Relaxed point defects in Y4Al2O9 (P21/c)

Each is one defect in a periodic cell, named by the atoms that it adds and removes. Nearby atoms may have rearranged, and its site needn't be the most stable one. Unless it was free, the lattice is the bulk crystal's, which may come from another functional.

Mn in place of one Al atom (Al15MnO72Y32, charge +4, atomic moments summing to 1.8 μB), loosely relaxed in r2SCAN:
120
Lattice="-3.8337 0 -10.5588 7.373 -10.4701 0.0005 -7.373 -10.4701 -0.0005" pbc="T T T"
O -8.85 -13.436 -10.275
O -4.593 -13.14 -10.347
O -4.441 -2.775 -10.339
O -1.322 -13.299 -10.156
Y 0.795 -11.802 -9.9
Y -2.892 -11.723 -9.67
Y -6.396 -11.602 -9.653
Y -3.032 -1.202 -9.575
O -8.406 -10.623 -9.476
O -0.997 -10.544 -9.431
O 2.559 -10.387 -9.417
O -4.664 -10.303 -9.421
O -8.42 -7.789 -9.399
O -1.044 -7.754 -9.355
Al -6.788 -7.108 -9.379
Al 0.591 -7.119 -9.354
Al -2.674 -17.605 -9.233
Al -2.669 -7.112 -9.233
O -2.809 -15.895 -8.968
O -6.65 -5.44 -8.86
O -2.79 -5.409 -8.936
O -6.652 -15.946 -8.781
Y -4.704 -14.727 -8.573
Y -4.684 -4.246 -8.505
Y -1.075 -14.586 -8.305
Y -1.076 -4.141 -8.173
O -6.453 -13.297 -8.124
O 1.043 -13.207 -8.106
O -6.285 -8.001 -7.957
O -3.272 -13.193 -7.878
O 1.106 -8.03 -7.949
O -3.071 -2.811 -7.904
O -3.061 -18.457 -7.74
O -3.083 -7.945 -7.735
Y -8.364 -9.328 -7.597
Y -0.984 -9.308 -7.554
Y 2.624 -9.467 -7.294
Y -4.709 -9.43 -7.311
O -6.587 -10.739 -7.236
O 4.574 -10.712 -7.083
O -2.776 -10.635 -6.951
O 0.745 -10.666 -6.889
Al -6.748 -12.366 -6.638
Al 0.596 -12.372 -6.623
O -4.635 -15.653 -6.479
O -1.044 -12.997 -6.546
Al -2.663 -12.311 -6.489
Al -2.631 -1.879 -6.477
O -1.074 -15.792 -6.404
O -1.067 -5.315 -6.362
O -4.665 -5.185 -6.399
O -0.99 -2.508 -6.357
Y -6.516 -6.524 -6.182
Y 0.872 -6.518 -6.23
Y -2.866 -17.069 -5.957
Y -2.895 -6.584 -5.926
O -0.758 -18.563 -5.722
O -0.774 -8.02 -5.707
O -5.021 -8.066 -5.457
O 2.386 -7.989 -5.487
O -6.064 -12.743 -5.085
O 1.085 -12.947 -5.048
O -3.142 -2.39 -4.886
O -3.032 -12.841 -4.846
Y -4.668 -14.421 -4.655
Y -0.971 -14.363 -4.632
Y -0.981 -3.965 -4.521
Y 2.655 -14.436 -4.379
O 0.793 -15.763 -4.15
O 0.899 -5.237 -4.16
Al -1.161 -19.086 -4.11
O -2.793 -18.451 -4.091
O -2.829 -15.608 -4.11
Al -1.162 -8.577 -4.108
O -2.803 -5.169 -4.139
O -2.817 -7.998 -4.045
Al -4.458 -8.596 -3.899
Al 2.924 -8.53 -3.924
O -8.392 -10.276 -3.611
O -0.985 -10.246 -3.63
O 2.772 -10.222 -3.584
O -4.578 -10.286 -3.465
Y 0.942 -11.453 -3.229
Y -6.539 -11.419 -3.235
Y -2.698 -11.475 -3.083
Y 4.498 -11.609 -3.009
O -0.824 -12.916 -2.794
O -0.763 -2.452 -2.834
O -0.661 -18.17 -2.691
O -0.628 -7.7 -2.698
O 2.425 -12.937 -2.606
O -5.182 -13.266 -2.503
O -4.841 -7.716 -2.426
O 2.593 -7.611 -2.446
Y -2.616 -16.933 -2.312
Y -2.785 -6.38 -2.257
Y 0.808 -6.251 -2.083
Y 0.89 -16.704 -2.027
O 2.807 -15.502 -1.713
O -1.014 -5.006 -1.736
O -0.996 -15.507 -1.583
Al -1.135 -13.816 -1.336
O -2.899 -13.279 -1.265
O 2.897 -5.079 -1.344
Al -1.147 -3.323 -1.344
Mn -4.451 -13.911 -1.176
Al 2.952 -13.842 -1.202
O 4.585 -13.194 -1.214
O -6.451 -10.572 -1.117
O -2.734 -10.473 -1.091
O 0.969 -10.521 -1.129
O 4.551 -10.388 -1.144
Y -0.91 -19.681 -0.879
Y -0.855 -9.165 -0.888
Y -4.621 -9.242 -0.739
Y 2.747 -9.118 -0.685
O -2.508 -7.66 -0.419
O 4.861 -7.646 -0.404
O 0.594 -18.163 -0.221
O 0.634 -7.643 -0.245

Mn in place of one Al atom (Al15MnO72Y32, atomic moments summing to 3.8 μB), loosely relaxed in r2SCAN:
120
Lattice="-3.8337 0 -10.5588 7.373 -10.4701 0.0005 -7.373 -10.4701 -0.0005" pbc="T T T"
O -4.401 -2.787 -10.354
O -4.44 -13.264 -10.349
O -1.288 -13.283 -10.159
O -8.597 -13.211 -9.997
Y -6.567 -11.798 -9.895
Y 0.807 -11.794 -9.895
Y -2.941 -11.747 -9.67
Y -2.94 -1.246 -9.613
O -8.381 -10.515 -9.422
O -1.009 -10.549 -9.421
O -4.773 -10.404 -9.422
O 2.585 -10.403 -9.427
Al -6.785 -7.091 -9.354
Al 0.589 -7.103 -9.355
O -8.42 -7.727 -9.339
O -1.048 -7.739 -9.339
Al -2.685 -17.593 -9.216
Al -2.681 -7.113 -9.216
O -2.794 -5.405 -8.954
O -2.812 -15.891 -8.938
O -6.634 -5.428 -8.85
O -6.648 -15.912 -8.831
Y -4.685 -14.707 -8.513
Y -4.679 -4.235 -8.512
Y -1.08 -14.557 -8.297
Y -1.069 -4.089 -8.242
O -6.327 -13.209 -8.091
O 1.027 -13.208 -8.123
O 1.109 -8.011 -7.954
O -3.165 -13.234 -7.893
O -6.263 -7.997 -7.95
O -3.195 -2.759 -7.858
O -3.082 -18.453 -7.731
O -3.086 -7.969 -7.731
Y -8.344 -9.313 -7.548
Y -0.982 -9.325 -7.548
Y -4.745 -9.473 -7.32
Y 2.625 -9.472 -7.315
O -2.793 -10.668 -6.976
O 4.587 -10.669 -6.989
O -6.622 -10.651 -6.884
O 0.753 -10.656 -6.911
Al -6.74 -12.358 -6.611
Al 0.629 -12.358 -6.632
O -1.006 -12.974 -6.516
Al -2.645 -12.338 -6.482
O -1.008 -2.501 -6.488
Al -2.644 -1.861 -6.466
O -1.049 -15.783 -6.431
O -4.644 -15.664 -6.409
O -1.07 -5.323 -6.399
O -4.649 -5.177 -6.407
Y -6.497 -6.501 -6.177
Y 0.869 -6.511 -6.184
Y -2.864 -17.043 -5.955
Y -2.885 -6.579 -5.929
O -0.766 -18.517 -5.68
O -0.782 -8.055 -5.687
O -4.992 -8.012 -5.484
O 2.368 -8.026 -5.484
O -6.207 -12.942 -5.061
O 1.169 -12.928 -5.08
O -3.042 -12.913 -4.88
O -3.055 -2.418 -4.863
Y -0.95 -14.368 -4.63
Y -0.951 -3.913 -4.608
Y -4.689 -14.484 -4.383
Y 2.671 -14.439 -4.386
O -2.739 -15.653 -4.168
O 0.799 -5.319 -4.181
Al -1.182 -19.078 -4.081
O -2.821 -18.453 -4.068
O 0.824 -15.769 -4.149
Al -1.191 -8.627 -4.086
O -2.78 -5.166 -4.139
O -2.824 -7.98 -4.049
Al -4.463 -8.588 -3.93
Al 2.915 -8.593 -3.934
O -4.598 -10.291 -3.658
O 2.788 -10.296 -3.653
O -8.407 -10.274 -3.579
O -1.034 -10.297 -3.611
Y -6.476 -11.455 -3.254
Y 0.913 -11.479 -3.232
Y -2.842 -11.619 -3.014
Y 4.514 -11.626 -3.003
O -0.739 -12.98 -2.838
O -0.737 -2.492 -2.827
O -0.669 -18.175 -2.671
O -4.901 -12.942 -2.698
O -0.669 -7.739 -2.673
O 2.448 -12.943 -2.609
O -4.866 -7.723 -2.449
O 2.526 -7.739 -2.443
Y -2.733 -16.87 -2.296
Y -2.761 -6.39 -2.267
Y 0.825 -6.261 -2.084
Y 0.846 -16.691 -2.041
O 2.76 -5.041 -1.943
O 2.808 -15.51 -1.697
O -1.047 -15.517 -1.614
O -1.023 -5.051 -1.647
Al -1.174 -13.808 -1.344
Al -1.132 -3.349 -1.341
Mn -4.588 -13.837 -1.18
Al 2.964 -13.844 -1.2
O 4.603 -13.205 -1.209
O -2.775 -13.094 -1.219
O -6.427 -10.55 -1.129
O 0.945 -10.532 -1.129
O -2.835 -10.354 -1.148
O 4.542 -10.392 -1.137
Y -0.9 -19.675 -0.891
Y -0.904 -9.2 -0.873
Y -4.656 -9.136 -0.663
Y 2.717 -9.142 -0.66
O -2.532 -7.636 -0.399
O 4.833 -7.645 -0.406
O 0.606 -18.166 -0.207
O 0.614 -7.683 -0.211

Mn in place of one Al atom (Al15MnO72Y32, charge -2, atomic moments summing to 4.1 μB), loosely relaxed in r2SCAN:
120
Lattice="-3.8337 0 -10.5588 7.373 -10.4701 0.0005 -7.373 -10.4701 -0.0005" pbc="T T T"
O -4.364 -13.319 -10.354
O -4.552 -2.724 -10.282
O -1.239 -13.278 -10.171
O -8.58 -13.114 -9.919
Y -6.632 -11.825 -9.932
Y 0.834 -11.833 -9.927
Y -2.94 -11.754 -9.686
Y -2.932 -1.274 -9.688
O -8.409 -10.465 -9.418
O -1.01 -10.549 -9.406
O -4.763 -10.411 -9.43
O 2.584 -10.383 -9.429
Al -6.781 -7.083 -9.359
Al 0.592 -7.102 -9.352
O -8.421 -7.697 -9.333
O -1.053 -7.721 -9.331
Al -2.687 -17.576 -9.217
Al -2.696 -7.122 -9.196
O -2.804 -15.876 -8.936
O -6.632 -5.421 -8.853
O -6.626 -15.917 -8.817
O -2.831 -5.437 -8.821
Y -4.674 -14.698 -8.496
Y -4.695 -4.214 -8.501
Y -1.074 -14.535 -8.295
Y -1.071 -4.087 -8.285
O -6.298 -13.2 -8.095
O 1 -13.206 -8.102
O -6.258 -7.994 -7.957
O 1.105 -8.02 -7.956
O -3.143 -13.224 -7.891
O -3.242 -2.714 -7.857
O -3.086 -18.447 -7.742
O -3.079 -8.006 -7.721
Y -8.353 -9.311 -7.544
Y -0.978 -9.327 -7.54
Y -4.752 -9.49 -7.332
Y 2.632 -9.475 -7.322
O -6.631 -10.652 -6.878
O -2.797 -10.663 -6.941
O 0.76 -10.644 -6.874
O 4.598 -10.63 -6.91
Al -6.745 -12.364 -6.618
Al 0.63 -12.347 -6.619
O -1.037 -15.777 -6.452
O -1.002 -12.957 -6.504
Al -2.643 -12.335 -6.467
O -1.019 -2.499 -6.529
Al -2.648 -1.845 -6.47
O -4.63 -15.669 -6.409
O -1.061 -5.318 -6.416
O -4.67 -5.167 -6.397
Y -6.501 -6.499 -6.177
Y 0.88 -6.495 -6.178
Y -2.869 -17.034 -5.951
Y -2.879 -6.559 -5.961
O -0.775 -18.51 -5.678
O -0.761 -8.059 -5.679
O -5.002 -8.006 -5.499
O 2.38 -8.022 -5.487
O -6.234 -12.98 -5.077
O 1.173 -12.93 -5.075
O -3.022 -12.932 -4.878
O -3.054 -2.429 -4.876
Y -0.95 -14.359 -4.632
Y -0.945 -3.907 -4.621
Y 2.676 -14.439 -4.377
Y -4.677 -14.471 -4.275
O 0.828 -15.771 -4.156
O -2.68 -15.666 -4.206
O 0.77 -5.321 -4.203
O -2.792 -5.175 -4.169
Al -1.184 -19.089 -4.08
O -2.827 -18.461 -4.059
Al -1.183 -8.613 -4.072
O -2.823 -7.977 -4.086
Al -4.461 -8.582 -3.949
Al 2.907 -8.61 -3.934
O -4.595 -10.275 -3.678
O 2.791 -10.321 -3.694
O -8.417 -10.275 -3.567
O -1.015 -10.271 -3.554
Y -6.42 -11.511 -3.229
Y 0.911 -11.479 -3.227
Y -2.91 -11.69 -2.952
Y 4.545 -11.642 -3.008
O -0.768 -2.481 -2.864
O -0.725 -13 -2.834
O -0.642 -18.187 -2.683
O -4.837 -12.858 -2.728
O -0.689 -7.698 -2.663
O 2.451 -12.944 -2.605
O -4.863 -7.718 -2.465
O 2.481 -7.801 -2.435
Y -2.739 -16.864 -2.322
Y -2.754 -6.398 -2.289
O -4.526 -15.591 -2.196
Y 0.844 -16.688 -2.052
Y 0.844 -6.159 -2.06
O 2.804 -15.509 -1.714
O -1.118 -5.071 -1.66
O -1.039 -15.532 -1.624
Al -1.181 -13.822 -1.333
O 4.649 -13.224 -1.256
Al -1.018 -3.365 -1.34
Al 3.009 -13.849 -1.214
O -2.764 -13.127 -1.171
Mn -4.756 -14.053 -1.066
O -6.431 -10.513 -1.127
O 0.954 -10.536 -1.125
O 4.534 -10.39 -1.138
O -2.85 -10.341 -1.139
Y -0.901 -19.671 -0.905
Y -0.904 -9.195 -0.901
Y -4.653 -9.113 -0.661
Y 2.716 -9.136 -0.648
O -2.547 -7.644 -0.401
O 4.826 -7.641 -0.406
O 0.603 -18.146 -0.208
O 0.594 -7.673 -0.189

Mn in place of one Al atom (Al15MnO72Y32, charge -4, atomic moments summing to 4.1 μB), loosely relaxed in r2SCAN:
120
Lattice="-3.8337 0 -10.5588 7.373 -10.4701 0.0005 -7.373 -10.4701 -0.0005" pbc="T T T"
O -4.519 -13.252 -10.326
O -4.392 -2.73 -10.322
O -1.426 -13.329 -10.171
O -8.622 -13.243 -10.171
Y -6.567 -11.824 -9.916
Y -2.964 -11.747 -9.658
Y 0.853 -11.676 -9.719
Y -2.882 -1.224 -9.595
O -1.084 -10.531 -9.524
O -1.055 -7.729 -9.462
O -8.318 -10.506 -9.438
O -4.83 -10.42 -9.415
O 2.684 -10.349 -9.425
Al -6.761 -7.107 -9.353
Al 0.586 -7.114 -9.386
O -8.401 -7.716 -9.289
Al -2.687 -7.128 -9.262
Al -2.671 -17.587 -9.194
O -2.8 -5.427 -8.967
O -2.86 -15.895 -8.916
O -6.624 -15.942 -8.785
O -6.61 -5.462 -8.835
Y -4.696 -14.696 -8.486
Y -4.667 -4.19 -8.468
Y -1.059 -14.546 -8.293
Y -1.108 -4.05 -8.266
O 0.934 -13.331 -8.229
O -6.403 -13.202 -8.086
O 1.05 -8.059 -7.986
O -6.224 -8.013 -7.957
O -3 -2.839 -8.012
O -3.176 -13.233 -7.872
O -3.064 -7.984 -7.762
O -3.065 -18.476 -7.734
Y -0.98 -9.306 -7.652
Y -8.358 -9.322 -7.543
O 0.665 -10.765 -7.331
Y 2.618 -9.55 -7.264
Y -4.738 -9.491 -7.331
O -2.712 -0.24 -7.166
O -2.776 -10.674 -7.026
O -6.62 -10.646 -6.869
Al 0.928 -12.395 -6.656
O -0.921 -12.963 -6.576
Al -6.854 -12.341 -6.606
Al -2.552 -12.329 -6.51
O -1.116 -2.47 -6.474
Al -2.97 -1.88 -6.488
O -1.048 -15.792 -6.416
O -4.677 -15.57 -6.4
O -1.09 -5.29 -6.408
O -4.635 -5.249 -6.444
Y -6.503 -6.514 -6.175
Y 0.863 -6.481 -6.243
Y -2.927 -17.075 -5.891
Y -2.862 -6.601 -5.929
O -0.738 -18.562 -5.672
O -0.791 -8.044 -5.749
O 2.484 -7.835 -5.698
O -4.958 -8.022 -5.502
O -6.266 -12.914 -5.065
O -3.018 -12.873 -4.91
O 0.922 -12.925 -4.942
Y -0.936 -14.32 -4.658
O -2.919 -2.396 -4.744
Y 2.666 -14.283 -4.58
Y -0.994 -3.841 -4.63
Y -4.726 -14.43 -4.392
O 0.873 -15.749 -4.184
O 0.808 -5.283 -4.157
Al -1.214 -19.074 -4.063
O -2.807 -15.589 -4.137
Mn 2.57 -8.795 -4.056
Al -1.058 -8.628 -4.1
O -2.759 -8.006 -4.092
O -2.821 -5.147 -4.147
O -2.815 -18.39 -4.049
Al -4.399 -8.601 -3.96
O -4.585 -10.301 -3.716
O -8.42 -10.274 -3.55
O -1.128 -10.267 -3.474
Y -6.468 -11.445 -3.226
Y 0.903 -11.433 -3.213
Y -2.856 -11.636 -3.014
O 2.846 -10.327 -2.96
Y 4.569 -11.656 -2.873
O -0.789 -12.948 -2.804
O -0.713 -2.503 -2.753
O -0.587 -18.2 -2.683
O -0.707 -7.667 -2.662
O 2.425 -13.057 -2.623
O -4.934 -12.904 -2.63
O -4.814 -7.736 -2.487
Y -2.816 -16.905 -2.314
O 2.561 -7.607 -2.297
Y -2.742 -6.379 -2.289
Y 0.884 -16.68 -2.086
Y 0.861 -6.238 -2.041
O 2.772 -4.982 -1.73
O -0.988 -15.528 -1.631
O -1.043 -5.045 -1.57
O 2.846 -15.598 -1.516
Al -1.159 -13.837 -1.344
Al -1.153 -3.343 -1.269
Al 2.95 -13.887 -1.173
Al -4.437 -13.809 -1.219
O -2.794 -13.221 -1.24
O 4.577 -13.209 -1.121
O 0.824 -10.588 -1.081
O -6.371 -10.508 -1.14
O -2.868 -10.415 -1.142
O 4.692 -10.406 -1.005
Y -0.839 -19.637 -0.876
Y 2.719 -9.278 -0.87
Y -0.943 -9.215 -0.938
Y -4.634 -9.091 -0.644
O -2.59 -7.683 -0.412
O 4.978 -7.581 -0.401
O 0.709 -18.149 -0.222
O 0.484 -7.687 -0.2

Mn in place of one Al atom (Al15MnO72Y32, charge -3, atomic moments summing to 3.5 μB), loosely relaxed in r2SCAN:
120
Lattice="-3.8337 0 -10.5588 7.373 -10.4701 0.0005 -7.373 -10.4701 -0.0005" pbc="T T T"
O -4.493 -13.268 -10.351
O -4.403 -2.765 -10.313
O -8.647 -13.271 -10.148
O -1.375 -13.339 -10.148
Y -6.555 -11.822 -9.923
Y 0.866 -11.703 -9.754
Y -2.967 -11.749 -9.682
Y -2.91 -1.232 -9.597
O -1.066 -10.562 -9.506
O -1.057 -7.741 -9.457
O -8.33 -10.531 -9.424
O -4.831 -10.425 -9.407
O 2.676 -10.385 -9.393
Al -6.767 -7.104 -9.361
Al 0.574 -7.099 -9.385
O -8.398 -7.726 -9.292
Al -2.682 -7.13 -9.268
Al -2.662 -17.59 -9.195
O -2.786 -5.422 -8.966
O -6.671 -15.896 -8.865
O -2.838 -15.894 -8.921
O -6.634 -5.437 -8.902
Y -4.71 -14.71 -8.489
Y -4.679 -4.268 -8.528
Y -1.082 -14.57 -8.289
Y -1.089 -4.085 -8.273
O 1.007 -13.312 -8.106
O -6.364 -13.194 -8.097
O -6.226 -7.981 -7.951
O 1.043 -8.013 -7.967
O -3.183 -13.242 -7.89
O -3.178 -2.796 -7.852
O -3.071 -7.974 -7.769
O -3.039 -18.468 -7.732
Y -0.994 -9.289 -7.663
Y -8.344 -9.311 -7.545
O 0.696 -10.754 -7.289
Y -4.734 -9.469 -7.336
Y 2.632 -9.449 -7.24
O -2.724 -0.235 -7.128
O -2.8 -10.676 -7.027
O -6.602 -10.64 -6.861
Al 0.629 -12.372 -6.66
Al -6.758 -12.343 -6.605
O -1.021 -12.964 -6.504
Al -2.657 -12.333 -6.494
O -1.022 -2.482 -6.494
Al -2.666 -1.847 -6.462
O -1.035 -15.784 -6.418
O -4.688 -15.547 -6.396
O -1.088 -5.278 -6.408
O -4.646 -5.187 -6.426
Y -6.492 -6.505 -6.162
Y 0.862 -6.498 -6.164
Y -2.936 -17.071 -5.888
Y -2.857 -6.61 -5.933
O -0.841 -8.033 -5.781
O -0.739 -18.545 -5.675
O 2.515 -7.785 -5.71
O -4.944 -7.998 -5.498
O 1.153 -12.93 -5.1
O -6.242 -12.918 -5.046
O -3.092 -12.874 -4.893
O -3.042 -2.404 -4.843
Y -0.945 -14.379 -4.618
Y -0.961 -3.881 -4.605
Y 2.67 -14.426 -4.391
Y -4.725 -14.438 -4.338
O 0.839 -15.776 -4.165
O 0.777 -5.276 -4.152
Al -1.232 -19.088 -4.076
O -2.774 -15.588 -4.147
Mn 2.571 -8.841 -4.119
Al -1.003 -8.608 -4.099
O -2.742 -7.998 -4.093
O -2.779 -5.158 -4.141
O -2.825 -18.386 -4.049
Al -4.381 -8.59 -3.956
O -4.592 -10.288 -3.715
O -8.443 -10.308 -3.633
O -1.119 -10.279 -3.539
Y 0.93 -11.395 -3.264
Y -6.475 -11.433 -3.226
Y -2.857 -11.611 -3.028
O -0.755 -12.954 -2.857
Y 4.543 -11.63 -2.91
O 2.837 -10.295 -2.905
O -0.741 -2.501 -2.781
O -0.589 -18.25 -2.677
O 2.419 -13.006 -2.619
O -4.945 -12.865 -2.604
O -0.769 -7.665 -2.61
O -4.805 -7.741 -2.474
Y -2.831 -16.923 -2.305
Y -2.724 -6.407 -2.28
O 2.602 -7.59 -2.223
Y 0.865 -16.718 -2.066
Y 0.877 -6.292 -2.063
O 2.764 -4.942 -1.815
O -0.986 -15.519 -1.684
O 2.815 -15.539 -1.667
O -1.026 -5.048 -1.577
Al -1.144 -13.826 -1.376
Al -1.152 -3.347 -1.289
Al 2.946 -13.861 -1.182
Al -4.437 -13.797 -1.217
O -2.785 -13.214 -1.248
O 4.58 -13.213 -1.137
O 0.809 -10.602 -1.093
O -6.387 -10.52 -1.118
O -2.866 -10.414 -1.143
O 4.71 -10.43 -1.012
Y 2.719 -9.294 -0.873
Y -0.938 -9.221 -0.92
Y -0.85 -19.651 -0.836
Y -4.634 -9.111 -0.645
O -2.596 -7.69 -0.407
O 4.997 -7.582 -0.382
O 0.709 -18.151 -0.216
O 0.471 -7.683 -0.192

Mn in place of one Al atom (Al15MnO72Y32, charge -1, atomic moments summing to 4.6 μB), loosely relaxed in r2SCAN:
120
Lattice="-3.8337 0 -10.5588 7.373 -10.4701 0.0005 -7.373 -10.4701 -0.0005" pbc="T T T"
O -4.417 -2.764 -10.355
O -4.385 -13.301 -10.35
O -1.276 -13.279 -10.162
O -8.592 -13.095 -9.908
Y -6.616 -11.812 -9.912
Y 0.812 -11.797 -9.905
Y -2.946 -11.752 -9.671
Y -2.929 -1.226 -9.618
O -1.008 -10.551 -9.409
O -8.386 -10.454 -9.417
O -4.768 -10.403 -9.426
O 2.564 -10.385 -9.428
Al -6.779 -7.083 -9.357
Al 0.588 -7.097 -9.354
O -8.42 -7.693 -9.339
O -1.051 -7.728 -9.33
Al -2.687 -17.577 -9.213
Al -2.689 -7.112 -9.218
O -2.803 -5.401 -8.967
O -2.809 -15.879 -8.919
O -6.628 -5.419 -8.857
O -6.635 -15.908 -8.828
Y -4.679 -14.695 -8.491
Y -4.682 -4.224 -8.521
Y -1.077 -14.541 -8.295
Y -1.066 -4.078 -8.277
O -6.305 -13.198 -8.089
O 1.016 -13.202 -8.125
O -6.263 -7.992 -7.952
O 1.105 -8.007 -7.954
O -3.153 -13.222 -7.884
O -3.239 -2.739 -7.848
O -3.081 -18.447 -7.734
O -3.09 -7.963 -7.73
Y -8.343 -9.3 -7.544
Y -0.981 -9.322 -7.544
Y -4.749 -9.477 -7.328
Y 2.625 -9.468 -7.318
O 4.589 -10.653 -6.979
O -2.794 -10.656 -6.95
O -6.623 -10.645 -6.873
O 0.753 -10.648 -6.898
Al -6.743 -12.356 -6.613
Al 0.632 -12.351 -6.632
O -1.003 -12.96 -6.507
Al -2.644 -12.33 -6.466
O -1.018 -2.491 -6.525
Al -2.651 -1.85 -6.472
O -1.037 -15.776 -6.443
O -4.644 -15.665 -6.399
O -1.075 -5.317 -6.418
O -4.646 -5.175 -6.414
Y -6.495 -6.496 -6.177
Y 0.873 -6.498 -6.177
Y -2.869 -17.022 -5.954
Y -2.878 -6.571 -5.927
O -0.763 -18.509 -5.678
O -0.782 -8.058 -5.683
O -4.987 -7.999 -5.492
O 2.367 -8.028 -5.491
O -6.242 -12.974 -5.068
O 1.177 -12.929 -5.086
O -3.038 -12.922 -4.873
O -3.042 -2.423 -4.87
Y -0.95 -14.364 -4.63
Y -0.942 -3.895 -4.633
Y 2.68 -14.437 -4.395
Y -4.693 -14.47 -4.282
O 0.837 -15.766 -4.156
O -2.705 -15.654 -4.19
O 0.767 -5.326 -4.19
Al -1.184 -19.091 -4.086
O -2.826 -18.46 -4.073
Al -1.195 -8.634 -4.081
O -2.822 -7.97 -4.058
O -2.775 -5.161 -4.136
Al 2.916 -8.627 -3.953
Al -4.461 -8.576 -3.937
O -4.595 -10.272 -3.67
O 2.795 -10.337 -3.715
O -8.431 -10.287 -3.588
O -1.038 -10.296 -3.582
Y -6.437 -11.48 -3.24
Y 0.903 -11.481 -3.234
Y -2.91 -11.676 -2.965
Y 4.526 -11.629 -3.01
O -0.728 -12.998 -2.833
O -0.747 -2.503 -2.833
O -0.648 -18.196 -2.682
O -4.9 -12.872 -2.693
O -0.68 -7.733 -2.672
O 2.443 -12.954 -2.614
O 2.491 -7.827 -2.452
O -4.855 -7.71 -2.455
Y -2.743 -16.871 -2.317
Y -2.744 -6.389 -2.267
Y 0.844 -16.695 -2.052
Y 0.849 -6.27 -2.1
O 2.792 -5.143 -2.121
O 2.811 -15.516 -1.69
O -1.036 -15.534 -1.628
O -1.012 -5.063 -1.615
Al -1.165 -13.826 -1.335
Al -1.125 -3.356 -1.342
Al 2.967 -13.848 -1.203
O 4.606 -13.213 -1.216
O -2.762 -13.147 -1.182
Mn -4.602 -13.997 -1.058
O -6.435 -10.514 -1.116
O 0.948 -10.545 -1.131
O -2.849 -10.358 -1.139
O 4.531 -10.391 -1.141
Y -0.902 -19.667 -0.897
Y -0.91 -9.216 -0.89
Y -4.655 -9.117 -0.663
Y 2.706 -9.14 -0.645
O -2.528 -7.641 -0.398
O 4.822 -7.642 -0.407
O 0.601 -18.147 -0.204
O 0.613 -7.7 -0.207

Mn in place of one Al atom (Al15MnO72Y32, charge +1, atomic moments summing to 2.9 μB), loosely relaxed in r2SCAN:
120
Lattice="-3.8337 0 -10.5588 7.373 -10.4701 0.0005 -7.373 -10.4701 -0.0005" pbc="T T T"
O -4.396 -2.787 -10.364
O -4.48 -13.224 -10.347
O -1.296 -13.281 -10.158
O -8.602 -13.235 -10.101
Y 0.803 -11.8 -9.896
Y -6.527 -11.738 -9.814
Y -2.929 -11.737 -9.66
Y -2.973 -1.221 -9.607
O -8.39 -10.533 -9.431
O -1.002 -10.547 -9.426
O -4.759 -10.382 -9.424
O 2.577 -10.401 -9.426
Al -6.785 -7.09 -9.362
Al 0.586 -7.106 -9.359
O -8.419 -7.737 -9.345
O -1.049 -7.746 -9.346
Al -2.684 -17.595 -9.22
Al -2.678 -7.112 -9.224
O -2.787 -5.403 -8.966
O -2.815 -15.89 -8.946
O -6.637 -5.42 -8.872
O -6.654 -15.912 -8.844
Y -4.689 -14.711 -8.516
Y -4.675 -4.237 -8.516
Y -1.081 -14.562 -8.302
Y -1.074 -4.097 -8.221
O -6.367 -13.239 -8.09
O 1.047 -13.201 -8.111
O -6.264 -7.988 -7.95
O 1.109 -8.006 -7.953
O -3.192 -13.226 -7.889
O -3.127 -2.782 -7.89
O -3.079 -18.452 -7.731
O -3.086 -7.959 -7.734
Y -8.35 -9.31 -7.559
Y -0.978 -9.323 -7.55
Y -4.739 -9.458 -7.322
Y 2.619 -9.471 -7.31
O -6.616 -10.677 -6.988
O -2.791 -10.662 -6.979
O 4.578 -10.685 -7.023
O 0.749 -10.652 -6.892
Al -6.737 -12.363 -6.605
Al 0.62 -12.356 -6.625
O -1.017 -12.978 -6.531
Al -2.652 -12.332 -6.485
Al -2.638 -1.868 -6.475
O -1.055 -15.785 -6.428
O -4.647 -15.655 -6.414
O -1.07 -5.32 -6.4
O -4.654 -5.178 -6.412
O -1 -2.505 -6.44
Y -6.501 -6.505 -6.172
Y 0.869 -6.515 -6.187
Y -2.867 -17.048 -5.952
Y -2.89 -6.577 -5.93
O -0.764 -18.528 -5.689
O -0.783 -8.047 -5.692
O -5.001 -8.027 -5.481
O 2.372 -8.016 -5.484
O -6.159 -12.89 -5.052
O 1.123 -12.939 -5.059
O -3.044 -12.892 -4.87
O -3.091 -2.408 -4.877
Y -0.951 -14.366 -4.64
Y -0.964 -3.929 -4.588
Y -4.686 -14.472 -4.432
Y 2.661 -14.438 -4.391
O -2.755 -15.648 -4.151
O 0.817 -5.304 -4.174
Al -1.174 -19.087 -4.089
O -2.815 -18.468 -4.079
O 0.814 -15.765 -4.144
Al -1.191 -8.618 -4.095
O -2.787 -5.164 -4.139
O -2.826 -7.979 -4.05
Al -4.463 -8.59 -3.926
Al 2.913 -8.583 -3.933
O -8.397 -10.28 -3.585
O -4.593 -10.291 -3.617
O -1.042 -10.288 -3.609
O 2.771 -10.281 -3.631
Y 0.91 -11.473 -3.226
Y -6.49 -11.45 -3.232
Y -2.818 -11.58 -3.034
Y 4.504 -11.624 -3.008
O -0.797 -12.961 -2.812
O -0.749 -2.486 -2.833
O -0.674 -18.175 -2.676
O -0.657 -7.734 -2.684
O -4.927 -12.993 -2.618
O 2.432 -12.945 -2.608
O -4.862 -7.724 -2.447
O 2.548 -7.702 -2.447
Y -2.692 -16.914 -2.311
Y -2.772 -6.387 -2.265
Y 0.817 -6.269 -2.087
Y 0.858 -16.701 -2.037
O 2.797 -5 -1.865
O 2.805 -15.51 -1.699
O -1.018 -5.045 -1.674
O -1.038 -15.528 -1.596
Al -1.156 -13.829 -1.331
Al -1.141 -3.347 -1.345
Mn -4.453 -13.857 -1.16
Al 2.958 -13.845 -1.2
O -2.816 -13.164 -1.175
O 4.596 -13.205 -1.212
O -6.431 -10.552 -1.12
O 0.945 -10.533 -1.127
O -2.812 -10.403 -1.126
O 4.544 -10.395 -1.141
Y -0.901 -19.676 -0.884
Y -0.894 -9.194 -0.879
Y -4.649 -9.147 -0.672
Y 2.722 -9.142 -0.669
O -2.535 -7.65 -0.407
O 4.836 -7.651 -0.408
O 0.611 -18.172 -0.212
O 0.615 -7.675 -0.222
